Relaxed structures from a DFT study of these cases:
- a parallel bilayer of WS2 in AbA BcB stacking; under a vertical pressure of 8 GPa, sites lettered from the bottom, anions in capitals
- a parallel bilayer of WS2 midway between AbA BcB and AbA CaC stacking; under a vertical pressure of 8 GPa, sites lettered from the bottom, anions in capitals
- a parallel bilayer of WS2 in AbA AbA stacking; under a vertical pressure of 8 GPa, sites lettered from the bottom, anions in capitals
- a parallel bilayer of WS2 sliding from AbA BcB to AbA CaC stacking; under a vertical pressure of 8 GPa, sites lettered from the bottom, anions in capitals
- a parallel bilayer of WS2 with its upper layer shifted 1/6 of the cell's long diagonal from AbA AbA stacking; under a vertical pressure of 8 GPa, sites lettered from the bottom, anions in capitals
- a parallel bilayer of WS2 with its upper layer shifted 5/12 of the cell's long diagonal from AbA AbA stacking; under a vertical pressure of 8 GPa, sites lettered from the bottom, anions in capitals

They can include metastable forms, forms that only their symmetry keeps from distorting, and reference structures, such as a clean host or a free molecule. Many lattices were held, and may come from another functional.

A free-standing sheet (4 S and 2 W atoms), relaxed in r2SCAN+rVV10 under a vertical pressure of 8 GPa:
6
Lattice="2.7482 -1.5867 0 2.7482 1.5867 0 0 0 24" pbc="T T F"
S 0 0 7.323
W 1.832 0 8.868
S 0 0 10.415
S 0 0 13.585
W 1.832 0 15.132
S 0 0 16.677

A free-standing sheet (4 S and 2 W atoms), relaxed in r2SCAN+rVV10 with the layers' lateral shift held under a vertical pressure of 8 GPa:
6
Lattice="2.7482 -1.5867 0 2.7482 1.5867 0 0 0 24" pbc="T T F"
S 0.01 0 7.444
W 1.834 0 8.989
S 5.485 0 10.537
S 0.928 0 13.464
W 2.746 0 15.011
S 0.906 0 16.556

A free-standing sheet (4 S and 2 W atoms), relaxed in r2SCAN+rVV10 under a vertical pressure of 8 GPa:
6
Lattice="2.7482 -1.5867 0 2.7482 1.5867 0 0 0 24" pbc="T T F"
S 0 0 7.596
W 1.832 0 9.14
S 0 0 10.688
S 1.832 0 13.313
W 3.664 0 14.859
S 1.832 0 16.404

A free-standing sheet (4 S and 2 W atoms), relaxed in r2SCAN+rVV10 with the layers' lateral shift held under a vertical pressure of 8 GPa:
6
Lattice="2.7482 -1.5867 0 2.7482 1.5867 0 0 0 24" pbc="T T F"
S 5.493 0 7.572
W 1.832 0 9.116
S 0.004 0 10.664
S 2.286 0 13.337
W 4.123 0 14.883
S 2.293 0 16.428

A free-standing sheet (4 S and 2 W atoms), relaxed in r2SCAN+rVV10 with the layers' lateral shift held under a vertical pressure of 8 GPa:
6
Lattice="2.7482 -1.5867 0 2.7482 1.5867 0 0 0 24" pbc="T T F"
S 5.496 0 7.551
W 1.833 0 9.095
S 0 0 10.642
S 2.748 0 13.358
W 4.581 0 14.905
S 2.748 0 16.449

A free-standing sheet (4 S and 2 W atoms), relaxed in rev-vdW-DF2 under a vertical pressure of 8 GPa:
6
Lattice="2.7455 -1.5851 0 2.7455 1.5851 0 0 0 24" pbc="T T F"
S 0 0 7.318
W 1.83 0 8.875
S 0 0 10.436
S 0 0 13.564
W 1.83 0 15.125
S 0 0 16.682

A free-standing sheet (4 S and 2 W atoms), relaxed in rev-vdW-DF2 with the layers' lateral shift held under a vertical pressure of 8 GPa:
6
Lattice="2.7455 -1.5851 0 2.7455 1.5851 0 0 0 24" pbc="T T F"
S 0.011 0 7.442
W 1.832 0 8.999
S 5.479 0 10.56
S 0.927 0 13.44
W 2.744 0 15
S 0.905 0 16.558

A free-standing sheet (4 S and 2 W atoms), relaxed in rev-vdW-DF2 under a vertical pressure of 8 GPa:
6
Lattice="2.7455 -1.5851 0 2.7455 1.5851 0 0 0 24" pbc="T T F"
S 0 0 7.603
W 1.83 0 9.159
S 0 0 10.722
S 1.83 0 13.28
W 3.661 0 14.839
S 1.83 0 16.397

A free-standing sheet (4 S and 2 W atoms), relaxed in rev-vdW-DF2 with the layers' lateral shift held under a vertical pressure of 8 GPa:
6
Lattice="2.7455 -1.5851 0 2.7455 1.5851 0 0 0 24" pbc="T T F"
S 5.487 0 7.577
W 1.83 0 9.134
S 0.004 0 10.696
S 2.284 0 13.306
W 4.119 0 14.865
S 2.291 0 16.423

A free-standing sheet (4 S and 2 W atoms), relaxed in rev-vdW-DF2 with the layers' lateral shift held under a vertical pressure of 8 GPa:
6
Lattice="2.7455 -1.5851 0 2.7455 1.5851 0 0 0 24" pbc="T T F"
S 5.49 0 7.555
W 1.831 0 9.112
S 0 0 10.673
S 2.746 0 13.327
W 4.576 0 14.888
S 2.745 0 16.445

A free-standing sheet (4 S and 2 W atoms), relaxed in optB86b-vdW under a vertical pressure of 8 GPa:
6
Lattice="2.7439 -1.5842 0 2.7439 1.5842 0 0 0 24" pbc="T T F"
S 0 0 7.315
W 1.829 0 8.873
S 0 0 10.435
S 0 0 13.565
W 1.829 0 15.127
S 0 0 16.685

A free-standing sheet (4 S and 2 W atoms), relaxed in optB86b-vdW with the layers' lateral shift held under a vertical pressure of 8 GPa:
6
Lattice="2.7439 -1.5842 0 2.7439 1.5842 0 0 0 24" pbc="T T F"
S 0.011 0 7.438
W 1.831 0 8.996
S 5.476 0 10.558
S 0.926 0 13.443
W 2.742 0 15.004
S 0.905 0 16.562

A free-standing sheet (4 S and 2 W atoms), relaxed in optB86b-vdW under a vertical pressure of 8 GPa:
6
Lattice="2.7439 -1.5842 0 2.7439 1.5842 0 0 0 24" pbc="T T F"
S 0 0 7.598
W 1.829 0 9.155
S 0 0 10.718
S 1.829 0 13.283
W 3.659 0 14.843
S 1.829 0 16.401

A free-standing sheet (4 S and 2 W atoms), relaxed in optB86b-vdW with the layers' lateral shift held under a vertical pressure of 8 GPa:
6
Lattice="2.7439 -1.5842 0 2.7439 1.5842 0 0 0 24" pbc="T T F"
S 5.483 0 7.573
W 1.829 0 9.13
S 0.004 0 10.693
S 2.283 0 13.309
W 4.117 0 14.869
S 2.29 0 16.427

A free-standing sheet (4 S and 2 W atoms), relaxed in optB86b-vdW with the layers' lateral shift held under a vertical pressure of 8 GPa:
6
Lattice="2.7439 -1.5842 0 2.7439 1.5842 0 0 0 24" pbc="T T F"
S 5.487 0 7.551
W 1.83 0 9.109
S 0 0 10.67
S 2.744 0 13.33
W 4.574 0 14.891
S 2.743 0 16.449

A free-standing sheet (4 S and 2 W atoms), relaxed in LDA under a vertical pressure of 8 GPa:
6
Lattice="2.7114 -1.5654 0 2.7114 1.5654 0 0 0 24" pbc="T T F"
S 0 0 7.358
W 1.808 0 8.903
S 0 0 10.452
S 0 0 13.548
W 1.808 0 15.097
S 0 0 16.642

A free-standing sheet (4 S and 2 W atoms), relaxed in LDA with the layers' lateral shift held under a vertical pressure of 8 GPa:
6
Lattice="2.7114 -1.5654 0 2.7114 1.5654 0 0 0 24" pbc="T T F"
S 0.011 0 7.49
W 1.809 0 9.035
S 5.411 0 10.585
S 0.915 0 13.415
W 2.71 0 14.964
S 0.894 0 16.51

A free-standing sheet (4 S and 2 W atoms), relaxed in LDA under a vertical pressure of 8 GPa:
6
Lattice="2.7114 -1.5654 0 2.7114 1.5654 0 0 0 24" pbc="T T F"
S 0 0 7.667
W 1.808 0 9.21
S 0 0 10.763
S 1.808 0 13.24
W 3.615 0 14.788
S 1.808 0 16.333

A free-standing sheet (4 S and 2 W atoms), relaxed in LDA with the layers' lateral shift held under a vertical pressure of 8 GPa:
6
Lattice="2.7114 -1.5654 0 2.7114 1.5654 0 0 0 24" pbc="T T F"
S 5.418 0 7.639
W 1.808 0 9.183
S 0.005 0 10.734
S 2.256 0 13.267
W 4.068 0 14.816
S 2.263 0 16.361

A free-standing sheet (4 S and 2 W atoms), relaxed in LDA with the layers' lateral shift held under a vertical pressure of 8 GPa:
6
Lattice="2.7114 -1.5654 0 2.7114 1.5654 0 0 0 24" pbc="T T F"
S 5.422 0 7.615
W 1.808 0 9.16
S 0.001 0 10.71
S 2.712 0 13.29
W 4.519 0 14.84
S 2.71 0 16.385

A free-standing sheet (4 S and 2 W atoms), relaxed in r2SCAN+rVV10 with the layers' lateral shift held under a vertical pressure of 8 GPa:
6
Lattice="2.7482 -1.5867 0 2.7482 1.5867 0 0 0 24" pbc="T T F"
S 2.748 1.577 7.509
W 1.832 -0.002 9.054
S 2.748 -1.575 10.601
S 2.748 0.385 13.399
W 4.581 0.398 14.946
S 2.748 0.406 16.491
